Relaxed surfaces of CaPd4Sb2 (P42/mnm)

Miller indices refer to the conventional cell with roughly a = 8.1 Å, c = 4.2 Å. A slab's termination, or an adsorbate's site, needn't be the most stable one. Unless it was free, the lattice is the bulk crystal's, which may come from another functional.

A (211) slab (8 Ca, 32 Pd and 16 Sb atoms), relaxed in r2SCAN:
56
Lattice="9.1035 0 0 -3.8449 10.9815 0 0 0 25.031" pbc="T T F"
Sb -0.111 1.721 7.589
Sb 4.69 2.015 7.579
Pd 2.149 10.728 7.793
Pd 2.22 2.757 8.34
Pd 3.594 8.129 8.264
Ca 5.035 5.186 8.447
Ca -1.254 10.778 8.51
Sb 1.057 8.497 8.614
Pd 1.861 5.986 8.663
Pd -0.168 4.084 8.757
Pd -0.906 6.78 8.846
Sb 6.029 8.266 9.031
Pd 6.866 2.001 9.158
Pd 4.69 10.648 9.203
Pd 4.205 2.111 10.253
Sb 2.681 4.314 10.444
Pd 1.719 10.515 10.485
Sb 7.176 4.126 10.668
Ca 0.623 2.05 11.105
Pd 0.329 5.538 11.099
Pd 6.661 6.676 11.14
Ca 3.222 7.544 11.073
Pd -0.086 8.396 11.096
Pd -2.792 9.478 11.414
Sb -0.587 10.97 11.645
Sb 3.975 10.616 11.79
Pd 4.884 4.468 11.922
Pd 6.379 1.918 11.999
Pd 2.216 4.701 13.032
Pd 3.711 2.15 13.109
Sb 0.775 6.984 13.241
Sb 5.336 6.63 13.386
Pd -1.562 8.122 13.617
Pd 8.266 1.081 13.932
Ca -1.132 4.569 13.926
Pd 4.836 9.204 13.935
Pd -1.911 10.923 13.891
Ca 1.527 10.056 13.958
Sb 1.418 2.492 14.363
Pd 3.031 7.085 14.546
Sb 5.914 2.305 14.587
Pd 4.39 4.508 14.778
Pd 0.06 6.952 15.828
Pd 1.728 4.618 15.873
Sb -1.28 9.334 16
Pd -3.448 10.82 16.185
Pd -0.341 2.535 16.274
Pd 6.734 0.633 16.368
Sb 3.693 9.103 16.417
Ca 6.003 6.822 16.521
Ca 3.56 1.432 16.584
Pd 6.375 3.862 16.691
Pd 1.156 9.471 16.767
Pd 2.6 6.872 17.238
Sb -0.398 4.898 17.442
Sb 3.905 4.603 17.452

A (221) slab (10 Ca, 40 Pd and 20 Sb atoms), relaxed in r2SCAN with the first 23 atoms held:
70
Lattice="11.4344 0 0 5.7172 10.1337 0 0 0 26.5429" pbc="T T F"
Pd 3.25 2.624 11.085
Pd 8.184 2.624 11.085
Pd 9.963 10.027 11.374
Pd 12.906 10.027 11.374
Sb 5.717 2.031 11.952
Ca 11.434 6.908 12.23
Sb 11.434 1.651 12.509
Pd 9.963 3.789 13.087
Pd 12.906 3.789 13.087
Pd 2.467 1.059 13.376
Pd 8.968 1.059 13.376
Pd 8.184 6.078 13.445
Pd 14.685 6.078 13.445
Ca 5.717 8.635 13.411
Sb 8.913 8.635 13.411
Sb 13.956 8.635 13.411
Pd 4.246 3.347 13.734
Pd 7.188 3.347 13.734
Sb 5.717 5.485 14.312
Ca 5.717 0.229 14.591
Sb 11.434 5.105 14.869
Pd 9.963 7.244 15.447
Pd 12.906 7.244 15.447
Sb 5.717 5.293 7.414
Ca 11.434 0.074 7.792
Sb 2.579 1.842 8.524
Sb 8.855 1.842 8.524
Pd 4.207 7.096 8.6
Pd 7.227 7.096 8.6
Ca 5.717 2.009 8.746
Pd 3.655 4.327 8.801
Pd 7.78 4.327 8.801
Pd 8.873 9.376 8.851
Pd 13.996 9.376 8.851
Pd 10.005 6.698 9.262
Pd 12.864 6.698 9.262
Sb 11.434 8.879 9.334
Ca 11.434 3.526 9.758
Sb 5.717 8.427 10.235
Pd 1.474 0.457 10.673
Pd 9.961 0.457 10.673
Ca 5.717 5.249 10.964
Sb 8.919 5.162 11.049
Sb 13.95 5.162 11.049
Pd 8.142 7.752 11.112
Pd 14.727 7.752 11.112
Pd 8.951 4.549 15.687
Pd 13.917 4.549 15.687
Pd 7.926 9.505 15.684
Pd 14.943 9.505 15.684
Sb 3.154 1.976 15.778
Sb 8.28 1.976 15.778
Ca 11.434 1.78 15.886
Pd 4.229 6.735 16.075
Pd 7.206 6.735 16.075
Ca 5.717 3.619 17.061
Sb 5.717 8.623 17.097
Pd 4.301 0.46 17.49
Pd 7.134 0.46 17.49
Sb 11.434 8.403 17.462
Pd 8.879 7.971 17.922
Pd 13.99 7.971 17.922
Pd 2.032 2.969 17.991
Pd 9.402 2.969 17.991
Ca 11.434 5.206 18.074
Pd 1.532 0.255 18.185
Pd 9.902 0.255 18.185
Sb 3.173 5.391 18.178
Sb 8.261 5.391 18.178
Sb 11.434 2.02 19.421

A (210) slab (12 Ca, 48 Pd and 24 Sb atoms), relaxed in r2SCAN:
84
Lattice="8.3669 0 0 0 18.0794 0 0 0 25.8676" pbc="T T F"
Ca 2.092 16.18 7.774
Pd 6.275 8.77 7.923
Sb 2.092 1.19 8.245
Pd 2.092 8.672 8.243
Sb 0.004 10.198 8.217
Sb 4.18 10.198 8.217
Pd 0.04 13.309 8.544
Pd 4.143 13.309 8.544
Sb 6.275 1.003 8.604
Pd 2.092 11.539 8.896
Pd 6.275 11.562 8.865
Pd 4.316 7.551 9.277
Pd 8.234 7.551 9.277
Ca 0.081 3.514 9.381
Ca 4.103 3.514 9.381
Pd 0.092 0.13 9.641
Pd 4.092 0.13 9.641
Sb 2.092 6.137 9.718
Sb 4.263 15.521 9.832
Sb 8.288 15.521 9.832
Sb 6.275 5.895 9.905
Pd 6.275 13.906 10.406
Pd 2.092 13.966 10.36
Pd 4.19 11.534 10.686
Pd 8.36 11.534 10.686
Pd 6.275 16.834 10.906
Ca 6.275 9.021 11.007
Pd 2.092 16.715 10.967
Pd 2.092 1.566 11.067
Ca 2.092 9.054 11.108
Pd 6.275 1.61 11.178
Pd 0.039 6.116 11.655
Pd 4.144 6.116 11.655
Pd 2.092 4.293 12.005
Pd 6.275 4.314 12.209
Sb 2.092 12.041 12.236
Sb 6.275 11.98 12.242
Pd 0.002 0.032 12.448
Pd 4.181 0.032 12.448
Sb 0.031 2.725 12.423
Sb 4.153 2.725 12.423
Ca 0 14.463 12.934
Ca 4.183 14.463 12.934
Sb 4.214 8.123 13.444
Sb 8.336 8.123 13.444
Pd 4.186 10.815 13.42
Pd 8.365 10.815 13.42
Sb 2.092 16.947 13.626
Sb 6.275 16.886 13.632
Pd 2.092 6.534 13.659
Pd 6.275 6.554 13.863
Pd 4.222 4.732 14.213
Pd 8.328 4.732 14.213
Pd 2.092 9.238 14.69
Ca 6.275 1.794 14.759
Pd 6.275 9.281 14.801
Ca 2.092 1.826 14.861
Pd 6.275 12.212 14.9
Pd 2.092 12.093 14.962
Pd 0.007 17.393 15.182
Pd 4.176 17.393 15.182
Pd 2.092 15.021 15.462
Pd 6.275 14.961 15.507
Sb 2.092 4.952 15.962
Sb 0.079 13.406 16.035
Sb 4.104 13.406 16.035
Sb 6.275 4.71 16.149
Pd 4.275 10.717 16.227
Pd 8.275 10.717 16.227
Ca 4.264 7.334 16.487
Ca 8.286 7.334 16.487
Pd 0.133 3.296 16.591
Pd 4.051 3.296 16.591
Pd 2.092 17.365 17.003
Pd 6.275 17.388 16.971
Sb 2.092 9.844 17.264
Pd 4.224 15.618 17.324
Pd 8.327 15.618 17.324
Pd 6.275 2.175 17.624
Sb 6.275 9.657 17.622
Sb 4.187 0.65 17.651
Sb 8.363 0.65 17.651
Pd 2.092 2.078 17.945
Ca 6.275 12.747 18.093

A (201) slab (8 Ca, 32 Pd and 16 Sb atoms), relaxed in r2SCAN:
56
Lattice="8.0853 0 0 0 11.6352 0 0 0 26.2925" pbc="T T F"
Sb 6.415 3.351 7.842
Pd 6.834 0.77 7.895
Sb 2.072 8.981 8.016
Ca 7.898 6.407 8.118
Pd 7.573 9.399 8.084
Pd 0.661 2.514 8.754
Pd 1.25 11.44 8.772
Pd 5.286 7.979 9.13
Pd 4.711 4.968 9.172
Sb 5.595 10.59 9.249
Sb 2.136 4.559 9.379
Ca 4.021 1.808 9.475
Pd 2.673 7.112 9.857
Pd 3.264 9.869 10.188
Pd 6.824 3.651 10.521
Pd 7.396 0.762 10.6
Sb 6.322 6.264 10.797
Ca 8.044 9.13 10.929
Sb 1.815 0.185 11.252
Pd 1.444 2.819 11.386
Pd 0.736 5.555 11.487
Pd 5.336 10.942 11.889
Pd 4.73 8.093 11.968
Sb 5.808 1.938 12.305
Ca 3.973 4.706 12.28
Sb 2.218 7.472 12.5
Pd 3.387 1.297 13.016
Pd 2.839 10.037 12.984
Pd 7.43 3.813 13.277
Pd 6.881 6.708 13.309
Sb 6.261 9.273 13.792
Ca 8.015 0.404 14.013
Sb 1.766 3.172 13.988
Pd 0.687 8.652 14.324
Pd 1.294 5.803 14.404
Pd 4.778 11.19 14.805
Pd 5.486 2.291 14.907
Sb 5.858 4.925 15.041
Ca 4.001 7.615 15.363
Sb 2.279 10.48 15.495
Pd 3.354 4.348 15.692
Pd 2.781 1.459 15.771
Pd 7.307 6.876 16.105
Pd 6.716 9.633 16.435
Ca 8.063 3.301 16.818
Sb 6.178 0.55 16.913
Sb 1.552 6.155 17.044
Pd 0.668 0.141 17.121
Pd 1.244 8.766 17.163
Pd 4.703 2.595 17.539
Pd 5.293 5.305 17.52
Pd 3.531 7.346 18.209
Ca 3.855 10.338 18.174
Sb 6.114 7.764 18.276
Pd 2.791 4.34 18.398
Sb 2.373 1.759 18.45

A (310) slab (10 Ca, 40 Pd and 20 Sb atoms), relaxed in r2SCAN:
70
Lattice="4.1834 0 0 0 25.5681 0 0 0 27.5027" pbc="T T F"
Sb 2.092 0.297 7.551
Pd 2.092 7.847 8.221
Sb 0 22.058 8.186
Sb 0 9.299 8.498
Pd 0 18.872 8.479
Pd 0 24.739 8.592
Ca 0 2.579 8.744
Ca 2.092 14.627 8.651
Pd 2.092 20.558 8.813
Pd 2.092 10.676 9.11
Pd 0 12.514 9.094
Pd 0 6.523 9.264
Sb 2.092 4.957 9.594
Sb 2.092 17.925 9.64
Pd 2.092 23.179 9.632
Pd 2.092 0.356 10.224
Pd 0 16.943 10.913
Pd 0 10.417 11.013
Sb 0 14.283 10.967
Pd 2.092 12.62 11.102
Ca 0 20.387 11.069
Ca 2.092 7.732 11.201
Pd 0 24.202 11.414
Pd 2.092 2.944 11.55
Pd 0 4.84 11.476
Sb 0 1.298 11.604
Pd 2.092 15.335 12.149
Sb 2.092 22.731 12.211
Pd 2.092 18.17 12.419
Sb 2.092 10.486 12.674
Pd 2.092 4.929 13.565
Sb 0 6.555 13.562
Pd 0 2.965 13.658
Pd 0 9.184 13.68
Ca 2.092 0 13.751
Ca 0 12.784 13.751
Pd 0 16.384 13.823
Pd 0 22.603 13.845
Sb 0 19.014 13.941
Pd 2.092 20.639 13.938
Sb 2.092 15.082 14.829
Pd 2.092 7.398 15.084
Sb 2.092 2.837 15.291
Pd 2.092 10.233 15.354
Sb 0 24.27 15.898
Pd 0 20.728 16.026
Pd 2.092 22.624 15.953
Pd 0 1.367 16.088
Ca 2.092 17.836 16.302
Ca 0 5.181 16.433
Pd 2.092 12.948 16.401
Sb 0 11.285 16.536
Pd 0 15.151 16.489
Pd 0 8.625 16.589
Pd 2.092 25.212 17.279
Pd 2.092 2.389 17.871
Sb 2.092 7.643 17.863
Sb 2.092 20.611 17.909
Pd 0 19.045 18.239
Pd 0 13.054 18.409
Pd 2.092 14.892 18.393
Pd 2.092 5.01 18.689
Ca 0 22.99 18.759
Pd 0 0.83 18.911
Ca 2.092 10.941 18.851
Pd 0 6.696 19.023
Sb 0 16.269 19.004
Sb 0 3.51 19.317
Pd 2.092 17.721 19.282
Sb 2.092 25.272 19.951

A (110) slab (4 Ca, 16 Pd and 8 Sb atoms), relaxed in r2SCAN with the first 11 atoms held:
28
Lattice="4.1834 0 0 0 11.4344 0 0 0 24.9832" pbc="T T F"
Sb 0 5.717 10.706
Pd 2.092 1.471 10.76
Pd 2.092 9.963 10.76
Pd 0 3.25 11.756
Pd 0 8.184 11.756
Ca 0 0 13.227
Sb 2.092 2.522 13.227
Ca 2.092 5.717 13.227
Sb 2.092 8.913 13.227
Pd 0 3.25 14.698
Pd 0 8.184 14.698
Sb 2.092 3.122 7.428
Sb 2.092 8.313 7.428
Ca 0 5.717 7.621
Ca 2.092 0 7.733
Pd 0 2.499 8.954
Pd 0 8.936 8.954
Pd 2.092 4.239 9.92
Pd 2.092 7.196 9.92
Sb 0 0 10.037
Pd 2.092 1.406 15.687
Pd 2.092 10.029 15.687
Pd 2.092 4.213 16.265
Pd 2.092 7.222 16.265
Sb 0 5.717 16.4
Sb 0 0 16.685
Pd 0 2.561 17.251
Pd 0 8.873 17.251

A (301) slab (10 Ca, 40 Pd and 20 Sb atoms), relaxed in r2SCAN:
70
Lattice="8.0853 0 0 0 14.9293 0 0 0 26.3483" pbc="T T F"
Ca 7.843 0.21 7.745
Sb 5.718 4.703 7.849
Sb 6.5 12.321 7.779
Pd 6.749 9.822 8.315
Pd 5.528 2.208 8.453
Pd 3.384 4.065 8.85
Pd 7.429 6.503 8.863
Pd 0.739 11.575 8.926
Pd 4.838 14.191 8.854
Sb 1.966 6.273 9
Sb 2.237 13.777 9.056
Pd 3.001 1.364 9.426
Pd 0.951 8.719 9.375
Ca 4.163 11.132 9.672
Ca 8.048 3.669 9.889
Sb 5.659 8.173 9.944
Sb 6.372 0.759 10.401
Pd 5.252 5.579 10.383
Pd 6.941 13.083 10.384
Pd 3.228 7.691 10.872
Pd 0.815 0.248 10.975
Pd 7.364 10.242 11.003
Pd 4.711 2.846 11.095
Pd 2.548 4.951 11.317
Pd 1.518 12.497 11.396
Sb 1.857 9.878 11.539
Sb 2.207 2.321 11.755
Ca 0.003 7.108 11.872
Ca 3.972 14.47 12.036
Pd 5.247 9.082 12.427
Sb 5.786 11.764 12.438
Sb 6.277 4.356 12.542
Pd 6.764 1.721 12.765
Pd 4.663 6.353 13.057
Pd 7.404 13.833 13.067
Pd 0.62 3.767 13.291
Pd 3.361 11.216 13.281
Pd 2.722 8.399 13.583
Sb 2.234 5.763 13.806
Pd 1.204 1.038 13.921
Sb 1.743 13.285 13.91
Ca 8.015 10.578 14.312
Ca 4.046 3.012 14.477
Sb 6.249 7.799 14.593
Sb 5.9 0.242 14.809
Pd 6.591 5.168 15.031
Pd 5.561 12.552 14.953
Pd 0.668 7.274 15.253
Pd 3.321 14.807 15.345
Pd 4.858 9.871 15.374
Pd 7.27 2.428 15.476
Sb 2.33 9.361 15.947
Pd 1.21 4.54 15.966
Pd 2.898 11.966 15.965
Sb 1.616 1.947 16.404
Ca 4.005 6.451 16.459
Ca 0.121 13.916 16.677
Pd 7.044 8.755 16.922
Pd 4.993 1.401 16.974
Sb 6.008 3.846 17.348
Sb 6.28 11.271 17.292
Pd 4.781 13.474 17.422
Pd 3.386 3.616 17.485
Pd 7.427 6.054 17.499
Pd 0.795 10.858 17.494
Pd 1.486 7.911 17.895
Pd 2.706 0.297 18.033
Sb 1.675 5.417 18.499
Ca 3.8 9.91 18.603
Sb 2.457 12.728 18.569

A (111) slab (16 Ca, 64 Pd and 32 Sb atoms), relaxed in r2SCAN:
112
Lattice="9.1035 0 0 -3.8449 17.7964 0 0 0 28.5245" pbc="T T F"
Ca 8.679 0.332 7.795
Pd 3.802 9.876 8.301
Pd 5.544 11.979 8.27
Pd 5.798 0.894 8.386
Pd 7.505 3.049 8.404
Pd 2.993 1.528 8.56
Pd 6.214 5.606 8.612
Pd 1.107 10.545 8.636
Pd 4.423 14.557 8.584
Sb 4.919 3.326 8.764
Sb 3.029 12.323 8.848
Sb -0.125 7.563 9.006
Sb -2.131 16.265 9.021
Sb 0.846 2.869 9.181
Sb 4.795 7.701 9.187
Sb -1.24 11.487 9.209
Sb 2.612 16.344 9.192
Ca 2.564 5.473 9.34
Ca 0.435 14.142 9.396
Pd -0.464 5.103 10.043
Pd 2.219 8.381 10.065
Pd -2.472 13.818 10.099
Pd 0.176 17.193 10.072
Pd 1.453 0.653 10.661
Pd 6.922 7.263 10.708
Pd 4.864 16.226 10.72
Pd -0.343 9.542 10.767
Ca 7.104 1.598 10.907
Ca 5.175 10.532 10.862
Pd 3.762 2.438 11.114
Pd 5.596 4.632 11.138
Pd 1.906 11.359 11.194
Pd 3.658 13.617 11.173
Pd 4.221 7.176 11.744
Pd 1.073 3.313 11.778
Pd -0.868 12.17 11.786
Pd 2.214 16.05 11.813
Sb 3.272 4.736 12.365
Sb 1.305 13.609 12.425
Sb 4.583 0.347 12.505
Sb 7.831 4.341 12.492
Ca 0.69 6.815 12.511
Sb 2.712 9.236 12.548
Ca -1.288 15.7 12.487
Sb 5.884 13.198 12.565
Sb -1.846 8.835 12.804
Sb -3.768 17.741 12.795
Pd 2.29 1.332 13.406
Pd 6.365 6.368 13.415
Pd 4.449 15.28 13.448
Pd 0.383 10.22 13.46
Pd -0.429 2.255 13.986
Pd 4.913 8.833 14.04
Pd -2.361 11.12 14.042
Pd 2.966 17.764 13.985
Ca 5.265 3.107 14.238
Ca 3.329 11.997 14.286
Pd 1.852 3.984 14.483
Pd 3.681 6.271 14.485
Pd -0.08 12.849 14.539
Pd 1.784 15.136 14.54
Pd -0.892 4.884 15.065
Pd 2.229 8.736 15.109
Pd -2.798 13.773 15.119
Pd 0.3 17.62 15.077
Sb 1.337 6.269 15.721
Sb -0.586 15.159 15.729
Sb 2.711 1.907 15.96
Sb 5.883 5.868 15.976
Ca -1.199 8.289 16.014
Sb 0.764 10.763 16.033
Sb 4.012 14.757 16.02
Ca -3.066 17.2 16.038
Sb 7.289 1.495 16.1
Sb 5.323 10.368 16.16
Pd 0.359 2.934 16.738
Pd -1.582 11.791 16.746
Pd 2.536 16.851 16.712
Pd 4.374 7.928 16.78
Pd 6.689 3.745 17.33
Pd 4.936 1.487 17.352
Pd 2.999 10.472 17.387
Pd 4.833 12.666 17.411
Ca 1.491 13.506 17.617
Ca 3.419 4.572 17.663
Pd -0.166 5.563 17.758
Pd 1.673 7.841 17.817
Pd -0.115 16.675 17.805
Pd -1.962 14.451 17.864
Pd 1.963 1.286 18.426
Pd 6.376 6.723 18.459
Pd -0.045 10.001 18.481
Pd 4.573 15.708 18.452
Ca 8.16 0.962 19.128
Ca 6.03 9.631 19.185
Sb 0.731 3.617 19.315
Sb 3.8 7.403 19.338
Sb -1.355 12.235 19.343
Sb 2.138 16.557 19.332
Sb -0.384 7.541 19.518
Sb -2.223 16.635 19.504
Sb 5.565 2.781 19.677
Sb 3.675 11.778 19.761
Pd 4.171 0.547 19.94
Pd 7.487 4.559 19.889
Pd 2.381 9.498 19.913
Pd 5.601 13.576 19.964
Pd 1.09 12.055 20.121
Pd 2.796 14.21 20.138
Pd 4.792 5.228 20.224
Pd 3.05 3.126 20.255
Ca -0.084 14.772 20.729

A (101) slab (6 Ca, 24 Pd and 12 Sb atoms), relaxed in r2SCAN with the first 14 atoms held:
42
Lattice="8.0853 0 0 0 9.1035 0 0 0 25.5885" pbc="T T F"
Ca 0 3.845 11.226
Ca 4.043 8.397 11.226
Pd 4.747 2.728 11.804
Pd 7.381 7.279 11.804
Sb 2.26 1.838 12.264
Sb 1.783 6.39 12.264
Pd 6.827 0.88 12.76
Pd 5.301 5.431 12.76
Pd 2.785 4.181 13.407
Pd 1.258 8.733 13.407
Sb 6.302 3.223 13.903
Sb 5.826 7.774 13.903
Pd 0.704 2.333 14.363
Pd 3.339 6.885 14.363
Ca 7.935 2.356 7.784
Ca 4.193 6.908 7.784
Sb 1.862 0.048 8.266
Sb 2.181 4.6 8.266
Pd 4.455 0.547 8.588
Pd 7.673 5.099 8.588
Pd 5.282 3.469 9.094
Pd 6.846 8.021 9.094
Pd 2.569 2.336 9.656
Pd 1.474 6.888 9.656
Sb 6.34 1.287 10.183
Sb 5.788 5.839 10.183
Pd 0.722 0.349 10.68
Pd 3.32 4.9 10.68
Ca 3.996 1.177 14.591
Ca 0.047 5.728 14.591
Pd 4.602 4.22 15.553
Pd 7.526 8.772 15.553
Sb 1.962 3.768 16.354
Sb 2.081 8.32 16.354
Pd 7.241 3.69 16.574
Pd 4.887 8.242 16.574
Pd 0.875 1.45 17.041
Pd 3.168 6.002 17.041
Pd 3.691 1.787 17.154
Pd 0.352 6.338 17.154
Sb 6.302 1.305 17.307
Sb 5.826 5.856 17.307
